Computed properties of Tl2MgGeS4 (I-42m)

Tl2MgGeS4 was built from Tl2CdGeS4 (I-42m; itself a constructed crystal) by replacing Cd by Mg.

How was it computed?
We optimised the atoms and lattice with plane-wave r2SCAN in our DFT code, keeping the symmetry. We then ran G0W0@HSE06 (VASP) on the result. For comparison we relaxed it with PBEsol (our DFT code).

Computing times, on virtual CPUs of a shared AMD EPYC server
Method | k-points | One run
r2SCAN (our DFT code) | 5×5×5 | 38 s on 1 CPU
PBEsol (our DFT code) | 5×5×5 | 25 s on 1 CPU
SCAN+rVV10 (VASP) | 5×5×5 | not given
r2SCAN+SOC (our DFT code) | 5×5×5 | 66 s on 1 CPU
TPSSh (VASP) | 3×3×3 | not given
HSE06 (VASP) | 3×3×3 | not given
G0W0@HSE06 (VASP) | 2×2×2 | not given
evGW0@PBEsol (VASP) | 2×2×2 | not given
One run is the wall time to compute the 8-atom cell from scratch, at fixed geometry with those k-points, plus any analysis of its bands, orbitals and charges, which differs between methods. Semilocal runs correct the energies, forces and stresses of TPSSh (VASP) and HSE06 (VASP) for a coarse k-mesh, and a single run's time leaves them out.

A machine-learned potential finds that this structure, once disturbed, distorts and gains at least 6 meV per atom. The G0W0@HSE06 gap is rough, as its basis and k-mesh aren't fully converged. Spin-orbit coupling is left out of the properties listed below, though the crystal holds Tl. The formation energy's elemental references include the S8 molecule.

Where are the atoms?
The crystal is tetragonal (I-42m). Its primitive cell in POSCAR format:
Tl2MgGeS4
1.0
-3.9306 3.9306 3.1892
3.9306 -3.9306 3.1892
3.9306 3.9306 -3.1892
S Ge Mg Tl
4 1 1 2
Direct
0.4352 0.1228 0
0.8772 0.8772 0.3124
0.1228 0.4352 0
0.5648 0.5648 0.6876
0.5 0.5 0
0 0 0
0 0.5 0.5
0.5 0 0.5

What does the calculation predict?
Property | Method and value
Band gap (eV) | r2SCAN gives 1.16, G0W0@HSE06 gives 1.94, PBEsol gives 0.61
Formation energy (eV/atom) | r2SCAN gives −0.794, PBEsol gives −0.653
Volume per atom (Å³) | r2SCAN gives 24.64, PBEsol gives 23.45
Bulk modulus (GPa) | PBEsol gives 34

In r2SCAN the gap is direct; the valence edge is mainly S p and Tl s; the conduction edge is mainly Tl p. The self-consistent evGW0@PBEsol in the program VASP gives a band gap of 1.75 eV.

What is known of its stability?
At 0 K, r2SCAN finds a vibration that is very soft or unstable.